Relaxed crystal structures

Mg2Ti3F15 (P2/m), relaxed in r2SCAN:
{"group": "P2/m", "cell": {"a": 10.328, "b": 3.853, "c": 7.533, "beta": 89.32}, "sites": [["Ti", "1a", 0, 0, 0], ["Ti", "2m", 0.3244, 0, 0.752], ["Mg", "2m", 0.3091, 0, 0.2557], ["F", "1b", 0, 0.5, 0], ["F", "2n", 0.3197, 0.5, 0.7536], ["F", "2n", 0.3093, 0.5, 0.2552], ["F", "2m", 0.1209, 0, 0.1783], ["F", "2m", 0.1389, 0, 0.8239], ["F", "2m", 0.3556, 0, 0.9923], ["F", "2m", 0.2698, 0, 0.5203], ["F", "2m", 0.5028, 0, 0.3065]]}

Mg2Zr3F15 (P2/m), relaxed in r2SCAN:
{"group": "P2/m", "cell": {"a": 10.846, "b": 4.094, "c": 7.788, "beta": 90.09}, "sites": [["Zr", "1a", 0, 0, 0], ["Zr", "2m", 0.33, 0, 0.7445], ["Mg", "2m", 0.3092, 0, 0.2493], ["F", "1b", 0, 0.5, 0], ["F", "2n", 0.326, 0.5, 0.7453], ["F", "2n", 0.3093, 0.5, 0.2469], ["F", "2m", 0.1304, 0, 0.1808], ["F", "2m", 0.141, 0, 0.8156], ["F", "2m", 0.3543, 0, 0.9982], ["F", "2m", 0.2729, 0, 0.5018], ["F", "2m", 0.4903, 0, 0.306]]}

MgNbF6 (Fm-3m), relaxed in r2SCAN:
{"group": "Fm-3m", "cell": {"a": 7.919}, "sites": [["Mg", "4a", 0, 0, 0], ["Nb", "4b", 0.5, 0.5, 0.5], ["F", "24e", 0.2498, 0, 0]]}

Mg2Nb3F15 (P2/m), relaxed in r2SCAN:
{"group": "P2/m", "cell": {"a": 10.735, "b": 4.015, "c": 7.745, "beta": 90.02}, "sites": [["Nb", "1a", 0, 0, 0], ["Nb", "2m", 0.3275, 0, 0.7452], ["Mg", "2m", 0.3099, 0, 0.2473], ["F", "1b", 0, 0.5, 0], ["F", "2n", 0.3253, 0.5, 0.7456], ["F", "2n", 0.3117, 0.5, 0.246], ["F", "2m", 0.1299, 0, 0.1829], ["F", "2m", 0.1443, 0, 0.8169], ["F", "2m", 0.3578, 0, 0.9943], ["F", "2m", 0.2755, 0, 0.504], ["F", "2m", 0.4947, 0, 0.3047]]}

Mg2Mo3F15 (P2/m), relaxed in r2SCAN:
{"group": "P2/m", "cell": {"a": 10.593, "b": 3.987, "c": 7.704, "beta": 89.43}, "sites": [["Mo", "1a", 0, 0, 0], ["Mo", "2m", 0.3265, 0, 0.7477], ["Mg", "2m", 0.3073, 0, 0.2491], ["F", "1b", 0, 0.5, 0], ["F", "2n", 0.323, 0.5, 0.7484], ["F", "2n", 0.3136, 0.5, 0.2496], ["F", "2m", 0.1269, 0, 0.1868], ["F", "2m", 0.1433, 0, 0.8212], ["F", "2m", 0.3587, 0, 0.9942], ["F", "2m", 0.2744, 0, 0.509], ["F", "2m", 0.4977, 0, 0.3058]]}
